Relaxed structures from a DFT study of S on As's site at the Ga core of the 90° Shockley partial in GaAs (F-43m)

They can include metastable forms and reference structures, such as a clean host or a free molecule. Learned potentials proposed many of the starting structures, and made any amorphous part.

The defect in the dipole's cell (As287Ga288S, charge +1), relaxed in r2SCAN:
576
Lattice="19.6274 -19.6999 0.0151 21.968 19.6999 -0.0305 0 0 16.0337" pbc="T T T"
As 15.68 -13.53 0.01
Ga 18.001 -12.707 0.012
As 10.981 -10.25 0.022
As 17.969 -10.248 0.008
Ga 20.288 -9.432 0.007
As 20.325 -6.975 0.006
As 27.202 -6.99 -0.002
Ga 22.642 -6.153 0.003
Ga 29.506 -6.201 0.018
Ga 8.595 -6.113 0.016
Ga 15.705 -6.14 0
As 8.503 -3.652 0.014
As 22.765 -3.694 0.001
As 29.562 -3.744 0.012
Ga 3.809 -2.869 0.015
Ga 18.193 -2.869 0.001
Ga 25.084 -2.863 -0.007
As 18.535 -0.425 0.001
Ga 1.103 0.414 0.018
As 35.447 2.828 0.003
As 21.14 2.869 -0.004
Ga 16.637 3.749 -0.004
Ga 23.471 3.708 -0.006
Ga 37.759 3.713 -0.012
As 30.602 6.107 0.031
As 16.709 6.184 0.005
As 23.582 6.162 -0.002
Ga 19.004 6.989 -0.003
Ga 25.912 6.976 0.002
Ga 32.939 6.961 0
As 12.136 9.414 -0.012
As 19.023 9.436 0.002
As 25.948 9.438 -0.001
Ga 14.433 10.206 0.026
Ga 21.321 10.263 -0.006
Ga 28.273 10.261 0.01
As 21.28 12.718 -0.01
As 28.247 12.727 -0.006
Ga 16.689 13.463 -0.009
Ga 23.583 13.541 -0.012
As 23.472 15.997 -0.023
Ga 18.848 16.798 -0.02
As 3.445 -0.417 0.077
Ga 7.905 0.384 0.054
Ga 30.587 3.621 0.086
As 14.405 12.644 0.068
Ga 31.873 -3.017 0.216
Ga 13.89 0.613 0.266
As 32.429 -0.626 0.725
Ga 11.644 0.605 1.295
As 34.723 -0.616 1.742
As 12.24 -3.565 1.848
Ga 12.178 -6.049 1.941
As 28.791 -0.475 1.948
Ga 24.327 0.426 1.933
As 10.97 2.926 1.898
Ga 8.705 7.019 1.95
As 16.991 -16.815 2.008
Ga 19.296 -15.984 2.011
As 19.173 -13.533 2.01
As 26.05 -13.507 1.987
Ga 14.473 -12.742 2.017
Ga 21.477 -12.714 2.009
As 14.467 -10.26 2.01
As 21.442 -10.261 2.005
As 28.308 -10.254 1.989
Ga 30.618 -9.505 2.002
Ga 9.816 -9.386 2.029
Ga 16.802 -9.432 2.015
Ga 23.744 -9.44 2.003
As 30.607 -7.08 2.008
As 16.841 -6.964 2.019
As 23.772 -6.988 2.002
As 9.828 -6.893 2.016
Ga 19.178 -6.152 2.012
Ga 26.075 -6.175 2
As 5.024 -3.67 2.026
As 19.307 -3.692 2.017
As 26.167 -3.718 1.997
Ga 35.106 -3.035 2.008
Ga 21.645 -2.86 2.002
Ga 28.471 -2.932 2.012
Ga 14.686 -2.809 1.977
As 21.972 -0.412 1.985
Ga 17.501 0.411 2.031
Ga 39.272 0.432 1.97
As 4.239 2.868 1.998
As 17.711 2.868 2.002
As 24.635 2.873 1.988
Ga 34.158 3.577 2.009
Ga 20.016 3.698 2.002
Ga 27.008 3.671 1.998
Ga 6.486 3.756 1.958
Ga 13.212 3.82 1.97
As 27.088 6.14 2
As 34.102 6.077 1.995
As 13.273 6.238 2.002
As 20.127 6.152 2.002
Ga 29.436 6.945 2.041
Ga 15.578 6.985 2.01
Ga 22.435 6.986 2.002
As 15.583 9.419 2.025
As 22.472 9.444 2.001
As 29.463 9.433 2.014
Ga 17.873 10.24 2.008
Ga 24.786 10.27 2.001
As 17.832 12.687 2.007
As 24.76 12.732 1.995
Ga 20.117 13.523 1.996
Ga 27.078 13.568 2.002
As 20.004 15.976 1.983
Ga 22.284 16.815 1.98
As 21.958 19.273 1.984
Ga 32.892 -6.302 2.115
Ga 7.344 -2.796 2.064
As 15.21 -0.399 2.058
Ga 4.647 0.42 2.064
As 31.71 2.774 2.138
As 32.855 -3.872 2.24
As 7.03 -0.34 2.2
Ga 31.034 0.399 2.454
As 11.753 -0.363 3.626
Ga 11.189 -2.753 3.91
As 38.076 -0.429 3.913
Ga 27.646 0.406 3.903
Ga 35.693 0.417 3.879
Ga 9.857 3.805 3.924
As 9.85 6.234 3.94
As 20.444 -16.825 4.017
Ga 22.731 -15.992 4.021
As 15.68 -13.541 4.015
As 22.62 -13.544 4.013
Ga 18.003 -12.717 4.014
Ga 24.908 -12.721 4.006
As 10.981 -10.257 4.027
As 17.974 -10.259 4.012
As 24.869 -10.277 4.007
Ga 27.161 -9.475 3.997
Ga 13.304 -9.385 4.004
Ga 20.292 -9.441 4.01
As 20.33 -6.985 4.01
As 27.16 -7.043 4.005
As 13.323 -6.896 3.982
Ga 29.469 -6.333 4.011
Ga 22.644 -6.16 4.006
Ga 15.681 -6.108 4.02
Ga 8.671 -6.002 4.028
As 29.461 -3.919 4.001
As 36.237 -3.768 4.031
As 22.762 -3.704 4.002
As 15.778 -3.642 4.029
As 8.698 -3.493 4.031
Ga 3.783 -2.88 4.019
Ga 25.075 -2.877 3.998
Ga 18.161 -2.848 4.017
As 3.443 -0.423 4.016
As 25.347 -0.423 3.973
Ga 1.126 0.42 3.994
Ga 14.052 0.395 4.044
Ga 20.871 0.42 4.023
As 28.149 2.829 4.025
As 14.283 2.868 3.956
As 21.149 2.871 4.004
As 35.423 2.86 3.996
As 7.576 2.996 3.99
Ga 16.579 3.683 4.002
Ga 23.483 3.703 3.996
Ga 37.764 3.701 3.978
As 16.682 6.137 4.012
As 23.594 6.164 4.001
Ga 32.94 6.948 4.008
Ga 12.14 7.021 4.003
Ga 18.982 6.96 4.006
Ga 25.925 6.987 4.002
As 12.132 9.446 4.009
As 19.012 9.412 4.007
As 25.969 9.457 4.001
Ga 14.442 10.195 4.038
Ga 21.309 10.249 4.005
Ga 28.3 10.301 4.01
As 21.272 12.705 4
As 28.305 12.786 3.999
Ga 16.69 13.482 4.019
Ga 23.572 13.531 3.996
As 23.455 15.986 3.987
Ga 18.852 16.819 3.98
As 18.521 -0.406 4.075
Ga 30.57 3.614 4.133
As 30.596 6.1 4.073
As 14.424 12.623 4.079
Ga 31.669 -3.043 4.243
Ga 8.07 0.605 4.287
As 31.153 -0.639 4.771
Ga 10.309 0.596 5.321
As 28.851 -0.623 5.762
As 34.776 -0.48 5.926
Ga 39.25 0.42 5.928
As 10.941 2.919 5.902
As 16.969 -16.823 6.019
Ga 19.283 -15.995 6.024
As 19.164 -13.541 6.023
As 26.049 -13.504 6.023
Ga 14.51 -12.699 6.018
Ga 21.47 -12.722 6.019
As 21.433 -10.268 6.018
As 28.311 -10.257 6
As 14.485 -10.232 6.005
Ga 30.613 -9.481 6.028
Ga 9.816 -9.39 6.031
Ga 16.817 -9.422 6.014
Ga 23.735 -9.45 6.011
As 30.605 -7.053 6.038
As 16.855 -6.963 6.009
As 23.758 -7 6.014
As 9.826 -6.897 6.031
Ga 19.189 -6.152 6.012
Ga 26.06 -6.203 6.01
Ga 12.174 -6.053 6.006
As 26.128 -3.757 6.011
As 4.999 -3.7 6.015
As 19.317 -3.697 6.008
As 12.228 -3.565 6.002
Ga 28.426 -3.027 5.986
Ga 21.654 -2.866 6.008
Ga 35.079 -2.944 6.018
Ga 7.305 -2.814 6.014
As 21.987 -0.419 6.017
Ga 24.305 0.438 5.997
As 4.236 2.875 6.014
As 17.687 2.864 6.015
As 24.618 2.882 6.008
Ga 13.231 3.715 5.969
Ga 20.008 3.686 6.006
Ga 26.975 3.699 6.001
Ga 34.237 3.693 6.037
Ga 6.493 3.76 6.021
As 20.121 6.145 6.01
As 13.259 6.163 5.989
As 27.077 6.16 6.014
As 34.156 6.156 6.01
Ga 8.711 7.008 5.957
Ga 15.558 6.959 6.017
Ga 22.433 6.975 6.005
Ga 29.42 6.974 6.049
As 15.576 9.4 6.038
As 22.468 9.433 6.007
As 29.456 9.451 6.023
Ga 17.871 10.22 6.012
Ga 24.783 10.256 6.005
As 17.84 12.666 6.01
As 24.75 12.715 5.999
Ga 20.117 13.528 6.002
Ga 27.065 13.545 5.997
As 20.006 15.987 5.989
Ga 22.288 16.825 5.99
As 21.975 19.285 5.965
Ga 32.901 -6.291 6.092
Ga 14.64 -2.782 6.056
As 6.747 -0.402 6.092
Ga 4.468 0.412 6.054
Ga 17.323 0.419 6.072
As 32.868 -3.857 6.173
As 14.927 -0.331 6.196
As 31.911 2.826 6.151
Ga 32.55 0.444 6.46
As 10.199 -0.393 7.63
Ga 10.816 -2.782 7.91
As 25.507 -0.421 7.938
Ga 27.899 0.419 7.898
Ga 35.929 0.392 7.881
Ga 9.877 3.782 7.912
As 20.448 -16.824 8.035
Ga 22.74 -15.991 8.031
As 15.68 -13.53 8.026
As 22.625 -13.538 8.027
Ga 18.001 -12.707 8.026
Ga 24.906 -12.688 8.013
As 10.981 -10.249 8.038
As 17.969 -10.248 8.024
As 24.883 -10.244 8.02
Ga 13.314 -9.414 8.014
Ga 20.288 -9.432 8.02
Ga 27.183 -9.434 8.001
As 20.325 -6.974 8.022
As 27.202 -6.989 8.016
As 13.355 -6.94 7.989
Ga 22.642 -6.153 8.018
Ga 29.506 -6.201 8.035
Ga 8.593 -6.113 8.037
Ga 15.704 -6.139 8.016
As 36.227 -3.796 8.004
As 8.5 -3.651 8.039
As 15.832 -3.683 8.011
As 22.765 -3.694 8.017
As 29.563 -3.744 8.029
Ga 3.81 -2.867 8.031
Ga 18.192 -2.869 8.017
Ga 25.084 -2.863 8.009
As 18.531 -0.424 8.018
As 38.224 -0.437 7.964
Ga 1.101 0.415 8.039
Ga 20.853 0.42 8.001
As 35.447 2.828 8.019
As 7.643 2.872 8.011
As 21.139 2.869 8.013
As 28.186 2.858 7.982
As 14.343 3.001 8.015
Ga 16.632 3.75 8.021
Ga 23.471 3.707 8.01
Ga 37.759 3.713 8.003
As 30.602 6.107 8.047
As 9.845 6.211 7.954
As 16.708 6.184 8.023
As 23.582 6.162 8.014
Ga 12.145 6.984 7.989
Ga 19.003 6.989 8.016
Ga 25.911 6.976 8.019
Ga 32.939 6.961 8.016
As 12.136 9.412 8.002
As 19.023 9.435 8.02
As 25.947 9.437 8.015
Ga 14.433 10.205 8.042
Ga 21.32 10.263 8.011
Ga 28.272 10.261 8.027
As 21.281 12.718 8.007
As 28.246 12.727 8.011
Ga 16.689 13.463 8.007
Ga 23.583 13.542 8.004
As 23.473 15.998 7.995
Ga 18.848 16.798 7.996
As 3.444 -0.415 8.093
Ga 7.913 0.387 8.068
Ga 30.587 3.622 8.101
As 14.405 12.643 8.085
Ga 31.873 -3.016 8.232
Ga 13.89 0.617 8.286
As 32.429 -0.626 8.741
Ga 11.645 0.589 9.317
As 34.723 -0.617 9.758
As 12.242 -3.566 9.868
Ga 24.327 0.427 9.949
As 10.943 2.914 9.905
Ga 8.711 7.026 9.946
As 16.983 -16.816 10.027
Ga 19.286 -15.982 10.03
As 19.168 -13.531 10.028
As 26.057 -13.501 10.02
Ga 14.472 -12.742 10.032
Ga 21.47 -12.708 10.023
As 14.467 -10.26 10.025
As 21.439 -10.256 10.023
As 28.307 -10.25 10.003
Ga 30.619 -9.506 10.016
Ga 9.817 -9.388 10.046
Ga 16.801 -9.431 10.03
Ga 23.739 -9.432 10.021
As 30.607 -7.081 10.024
As 16.841 -6.964 10.034
As 23.77 -6.982 10.021
As 9.83 -6.895 10.033
Ga 19.178 -6.152 10.028
Ga 26.074 -6.173 10.016
Ga 12.18 -6.051 9.96
As 5.029 -3.661 10.044
As 19.308 -3.692 10.032
As 26.167 -3.717 10.014
Ga 35.105 -3.037 10.024
Ga 21.645 -2.859 10.018
Ga 28.471 -2.932 10.029
Ga 14.687 -2.812 9.995
As 28.791 -0.475 9.965
As 21.973 -0.411 10
Ga 17.5 0.41 10.05
Ga 39.266 0.43 9.987
As 4.257 2.868 10.042
As 17.713 2.867 10.021
As 24.636 2.873 10.004
Ga 34.156 3.576 10.025
Ga 20.018 3.697 10.02
Ga 27.009 3.671 10.014
Ga 6.493 3.77 9.963
Ga 13.198 3.816 9.999
As 27.088 6.14 10.017
As 34.102 6.077 10.011
As 13.265 6.233 10.017
As 20.128 6.152 10.019
Ga 15.574 6.981 10.028
Ga 22.436 6.987 10.019
As 15.579 9.416 10.042
As 22.473 9.446 10.018
As 29.463 9.433 10.031
Ga 17.87 10.237 10.025
Ga 24.788 10.273 10.018
As 17.83 12.685 10.023
As 24.764 12.735 10.012
Ga 20.115 13.52 10.013
Ga 27.083 13.573 10.018
As 20.002 15.974 10
Ga 22.281 16.813 9.997
As 21.951 19.27 10
Ga 32.892 -6.303 10.132
Ga 7.351 -2.784 10.095
As 15.207 -0.401 10.078
Ga 4.632 0.416 10.085
Ga 29.436 6.945 10.057
As 7.022 -0.309 10.221
As 31.709 2.773 10.154
As 32.854 -3.873 10.257
Ga 31.034 0.398 10.471
As 11.749 -0.366 11.652
Ga 11.194 -2.758 11.931
As 38.072 -0.431 11.93
Ga 27.646 0.406 11.92
Ga 35.689 0.416 11.896
Ga 9.882 3.812 11.929
As 20.436 -16.826 12.033
Ga 22.716 -15.981 12.037
As 15.676 -13.541 12.031
As 22.612 -13.537 12.03
Ga 17.997 -12.715 12.031
Ga 24.896 -12.711 12.024
As 10.982 -10.26 12.043
As 17.971 -10.258 12.029
As 24.866 -10.271 12.024
Ga 27.161 -9.474 12.013
Ga 13.305 -9.387 12.021
Ga 20.288 -9.438 12.027
As 20.328 -6.983 12.026
As 27.159 -7.043 12.021
As 13.326 -6.898 11.999
Ga 29.469 -6.333 12.028
Ga 22.641 -6.155 12.023
Ga 15.683 -6.11 12.037
Ga 8.674 -6.008 12.045
As 29.46 -3.919 12.018
As 36.234 -3.772 12.048
As 22.762 -3.7 12.019
As 15.781 -3.644 12.045
Ga 3.78 -2.885 12.035
Ga 18.164 -2.85 12.034
Ga 25.075 -2.875 12.015
As 3.429 -0.43 12.032
As 25.347 -0.422 11.99
Ga 1.113 0.418 12.01
Ga 20.874 0.42 12.039
As 28.149 2.829 12.041
As 14.282 2.866 11.975
As 21.154 2.871 12.02
As 35.417 2.859 12.012
S 7.584 3.043 12.014
Ga 16.581 3.683 12.019
Ga 23.486 3.703 12.012
Ga 37.755 3.701 11.994
As 16.681 6.137 12.028
As 9.823 6.234 11.953
As 23.596 6.164 12.017
Ga 32.941 6.947 12.025
Ga 12.134 7.006 12.018
Ga 18.982 6.959 12.022
Ga 25.926 6.988 12.018
As 12.122 9.433 12.025
As 19.011 9.411 12.024
As 25.97 9.459 12.017
Ga 21.309 10.248 12.022
Ga 28.301 10.301 12.027
As 21.271 12.704 12.017
As 28.307 12.787 12.016
Ga 16.686 13.477 12.035
Ga 23.572 13.528 12.013
As 23.452 15.983 12.003
Ga 18.848 16.815 11.997
As 8.704 -3.495 12.051
As 18.524 -0.408 12.092
Ga 14.054 0.392 12.066
Ga 30.57 3.613 12.149
As 30.597 6.099 12.09
Ga 14.435 10.187 12.054
As 14.419 12.616 12.095
Ga 31.669 -3.044 12.26
Ga 8.103 0.608 12.297
As 31.153 -0.639 12.788
Ga 10.344 0.63 13.353
As 28.851 -0.623 13.779
As 34.776 -0.481 13.944
Ga 39.245 0.419 13.945
As 10.923 2.946 13.926
As 16.961 -16.825 14.033
Ga 19.271 -15.994 14.038
As 19.159 -13.54 14.038
As 26.056 -13.509 14.022
Ga 14.509 -12.7 14.036
Ga 21.463 -12.717 14.039
As 21.43 -10.265 14.035
As 28.309 -10.255 14.017
As 14.485 -10.233 14.023
Ga 30.613 -9.483 14.047
Ga 9.817 -9.393 14.047
Ga 16.816 -9.422 14.032
Ga 23.731 -9.443 14.028
As 16.856 -6.964 14.026
As 23.756 -6.995 14.03
As 9.829 -6.901 14.047
Ga 19.189 -6.152 14.03
Ga 26.06 -6.203 14.028
Ga 12.177 -6.057 14.024
As 26.127 -3.757 14.028
As 5.002 -3.694 14.031
As 19.319 -3.697 14.025
As 12.234 -3.568 14.02
Ga 28.426 -3.027 14.003
Ga 21.654 -2.865 14.026
Ga 35.078 -2.945 14.035
Ga 7.308 -2.808 14.023
As 21.988 -0.419 14.034
Ga 24.306 0.438 14.014
As 4.242 2.866 14.006
As 17.693 2.863 14.028
As 24.62 2.883 14.025
Ga 13.236 3.724 13.981
Ga 20.013 3.686 14.021
Ga 26.976 3.699 14.019
As 20.123 6.145 14.026
As 13.256 6.167 14.008
As 27.077 6.16 14.03
As 34.155 6.155 14.028
Ga 8.715 7.012 13.988
Ga 15.559 6.96 14.033
Ga 22.435 6.975 14.021
As 22.47 9.434 14.023
As 29.457 9.451 14.039
Ga 17.87 10.219 14.028
Ga 24.785 10.257 14.022
As 17.838 12.665 14.027
As 24.753 12.718 14.016
Ga 20.116 13.526 14.018
Ga 27.069 13.548 14.015
As 20.003 15.985 14.006
Ga 22.285 16.822 14.006
As 21.97 19.283 13.982
As 30.604 -7.054 14.055
Ga 32.9 -6.292 14.109
Ga 14.646 -2.784 14.072
As 6.745 -0.382 14.095
Ga 4.456 0.4 14.065
Ga 17.328 0.418 14.088
Ga 34.236 3.693 14.055
Ga 6.488 3.759 14.054
Ga 29.421 6.973 14.066
As 15.574 9.4 14.055
As 32.867 -3.859 14.189
As 14.933 -0.335 14.213
As 31.909 2.825 14.169
Ga 32.55 0.443 14.477
As 10.192 -0.387 15.64
Ga 10.819 -2.781 15.921
Ga 27.899 0.419 15.915
Ga 35.929 0.392 15.899
As 20.445 -16.826 16.035
Ga 22.736 -15.993 16.041
As 22.625 -13.54 16.036
Ga 24.907 -12.692 16.032
As 24.884 -10.247 16.026
Ga 13.315 -9.415 16.032
Ga 27.183 -9.436 16.023
As 13.356 -6.942 16.008
As 36.227 -3.795 16.021
As 15.834 -3.684 16.029
As 25.507 -0.421 15.956
As 38.224 -0.437 15.983
Ga 20.856 0.42 16.018
As 7.644 2.869 16.005
As 28.186 2.858 16
As 14.35 2.998 16.021
Ga 9.874 3.79 15.962
As 9.845 6.216 15.983
Ga 12.146 6.986 16.013
